Relaxed structures from a DFT study of C2 adsorbed on Ru(0001) precovered with 3.9 O per nm²

They can include metastable forms and reference structures, such as a clean host or a free molecule. Learned potentials proposed many of the starting structures, and made any amorphous part.

A slab (C2O4Ru64), relaxed in rev-vdW-DF2 with the first 32 atoms held:
70
Lattice="10.8425 0 0 -5.4212 9.3898 0 0 0 20" pbc="T T F"
Ru 0 1.565 6
Ru 2.711 1.565 6
Ru 5.421 1.565 6
Ru 8.132 1.565 6
Ru -1.355 3.912 6
Ru 1.355 3.912 6
Ru 4.066 3.912 6
Ru 6.777 3.912 6
Ru -2.711 6.26 6
Ru 0 6.26 6
Ru 2.711 6.26 6
Ru 5.421 6.26 6
Ru -4.066 8.607 6
Ru -1.355 8.607 6
Ru 1.355 8.607 6
Ru 4.066 8.607 6
Ru 1.355 0.783 8.138
Ru 4.066 0.783 8.138
Ru 6.777 0.783 8.138
Ru 9.487 0.783 8.138
Ru 0 3.13 8.138
Ru 2.711 3.13 8.138
Ru 5.421 3.13 8.138
Ru 8.132 3.13 8.138
Ru -1.355 5.477 8.138
Ru 1.355 5.477 8.138
Ru 4.066 5.477 8.138
Ru 6.777 5.477 8.138
Ru -2.711 7.825 8.138
Ru 0 7.825 8.138
Ru 2.711 7.825 8.138
Ru 5.421 7.825 8.138
Ru 4.072 8.605 10.234
Ru -0.023 1.585 10.294
Ru 2.735 1.571 10.297
Ru 5.398 1.575 10.298
Ru 8.159 1.584 10.296
Ru -1.354 3.91 10.285
Ru 1.37 3.9 10.259
Ru 4.068 3.886 10.258
Ru 6.776 3.898 10.26
Ru -2.72 6.268 10.283
Ru 0.012 6.268 10.283
Ru 2.702 6.275 10.288
Ru 5.433 6.272 10.29
Ru -4.085 8.612 10.258
Ru -1.35 8.615 10.251
Ru 1.379 8.612 10.258
Ru 1.364 0.804 12.303
Ru 6.768 0.805 12.302
Ru 4.065 0.738 12.442
Ru 9.487 0.876 12.396
Ru -0.084 3.112 12.393
Ru 2.752 3.065 12.443
Ru 5.384 3.071 12.445
Ru 8.226 3.106 12.397
Ru 1.366 5.534 12.385
Ru 4.065 5.488 12.364
Ru 6.768 5.53 12.386
Ru -1.354 5.593 12.413
Ru -2.866 7.807 12.363
Ru 0.164 7.802 12.364
Ru 2.655 7.778 12.377
Ru 5.487 7.77 12.379
O 4.074 8.606 13.526
O 1.288 3.926 13.558
O 6.857 3.919 13.559
O 4.069 3.985 13.66
C -1.355 7.168 13.737
C -1.351 8.534 13.695

A slab (C2O4Ru64), relaxed in rev-vdW-DF2 with the first 32 atoms held:
70
Lattice="10.8425 0 0 -5.4212 9.3898 0 0 0 20" pbc="T T F"
Ru 0 1.565 6
Ru 2.711 1.565 6
Ru 5.421 1.565 6
Ru 8.132 1.565 6
Ru -1.355 3.912 6
Ru 1.355 3.912 6
Ru 4.066 3.912 6
Ru 6.777 3.912 6
Ru -2.711 6.26 6
Ru 0 6.26 6
Ru 2.711 6.26 6
Ru 5.421 6.26 6
Ru -4.066 8.607 6
Ru -1.355 8.607 6
Ru 1.355 8.607 6
Ru 4.066 8.607 6
Ru 1.355 0.783 8.138
Ru 4.066 0.783 8.138
Ru 6.777 0.783 8.138
Ru 9.487 0.783 8.138
Ru 0 3.13 8.138
Ru 2.711 3.13 8.138
Ru 5.421 3.13 8.138
Ru 8.132 3.13 8.138
Ru -1.355 5.477 8.138
Ru 1.355 5.477 8.138
Ru 4.066 5.477 8.138
Ru 6.777 5.477 8.138
Ru -2.711 7.825 8.138
Ru 0 7.825 8.138
Ru 2.711 7.825 8.138
Ru 5.421 7.825 8.138
Ru 1.366 3.907 10.247
Ru -1.349 8.613 10.244
Ru 4.082 8.604 10.249
Ru -0.02 1.588 10.294
Ru 2.735 1.567 10.297
Ru 5.398 1.559 10.288
Ru 8.157 1.587 10.296
Ru -1.353 3.911 10.289
Ru 4.061 3.886 10.305
Ru 6.786 3.912 10.256
Ru -2.734 6.249 10.292
Ru 0.021 6.258 10.286
Ru 2.696 6.265 10.289
Ru 5.439 6.271 10.255
Ru -4.096 8.616 10.253
Ru 1.366 8.617 10.256
Ru 1.343 0.763 12.302
Ru 6.776 0.785 12.3
Ru -2.808 7.815 12.335
Ru 9.485 0.884 12.394
Ru 5.35 3.046 12.393
Ru -0.072 3.11 12.398
Ru 2.809 3.069 12.403
Ru 8.221 3.103 12.398
Ru 1.403 5.524 12.391
Ru 4.044 5.468 12.367
Ru 6.76 5.486 12.437
Ru -1.371 5.593 12.424
Ru 0.141 7.779 12.358
Ru 2.629 7.811 12.37
Ru 5.483 7.815 12.441
Ru 4.054 0.78 12.461
O 1.386 3.886 13.534
O 3.999 8.67 13.547
O 6.783 3.788 13.563
O 5.335 6.205 13.664
C -1.344 8.538 13.698
C -1.361 7.171 13.765

A slab (C2O4Ru64), relaxed in rev-vdW-DF2 with the first 32 atoms held:
70
Lattice="10.8425 0 0 -5.4212 9.3898 0 0 0 20" pbc="T T F"
Ru 0 1.565 6
Ru 2.711 1.565 6
Ru 5.421 1.565 6
Ru 8.132 1.565 6
Ru -1.355 3.912 6
Ru 1.355 3.912 6
Ru 4.066 3.912 6
Ru 6.777 3.912 6
Ru -2.711 6.26 6
Ru 0 6.26 6
Ru 2.711 6.26 6
Ru 5.421 6.26 6
Ru -4.066 8.607 6
Ru -1.355 8.607 6
Ru 1.355 8.607 6
Ru 4.066 8.607 6
Ru 1.355 0.783 8.138
Ru 4.066 0.783 8.138
Ru 6.777 0.783 8.138
Ru 9.487 0.783 8.138
Ru 0 3.13 8.138
Ru 2.711 3.13 8.138
Ru 5.421 3.13 8.138
Ru 8.132 3.13 8.138
Ru -1.355 5.477 8.138
Ru 1.355 5.477 8.138
Ru 4.066 5.477 8.138
Ru 6.777 5.477 8.138
Ru -2.711 7.825 8.138
Ru 0 7.825 8.138
Ru 2.711 7.825 8.138
Ru 5.421 7.825 8.138
Ru 6.779 3.906 10.245
Ru 4.074 8.607 10.236
Ru -0.02 1.582 10.301
Ru 2.733 1.566 10.259
Ru 5.38 1.566 10.311
Ru 8.153 1.584 10.303
Ru -1.364 3.908 10.284
Ru 1.37 3.912 10.256
Ru 4.065 3.882 10.296
Ru -2.733 6.25 10.278
Ru 0.022 6.253 10.278
Ru 2.694 6.276 10.28
Ru 5.44 6.271 10.287
Ru -4.088 8.613 10.265
Ru -1.344 8.626 10.261
Ru 1.378 8.609 10.255
Ru 6.762 0.779 12.307
Ru 4.054 5.46 12.299
Ru 0.143 7.785 12.343
Ru 1.337 0.782 12.357
Ru 9.494 0.878 12.396
Ru -0.095 3.13 12.396
Ru 2.78 3.116 12.446
Ru 5.377 3.104 12.386
Ru 8.209 3.096 12.403
Ru 1.39 5.536 12.387
Ru 6.727 5.529 12.396
Ru -1.356 5.571 12.399
Ru -2.819 7.768 12.352
Ru 2.65 7.789 12.377
Ru 5.508 7.792 12.384
Ru 4.103 0.746 12.569
O 4.078 8.605 13.523
O 6.777 3.897 13.554
O 1.302 3.958 13.561
O 2.622 1.533 13.665
C -1.291 8.442 13.721
C -1.344 7.088 13.775
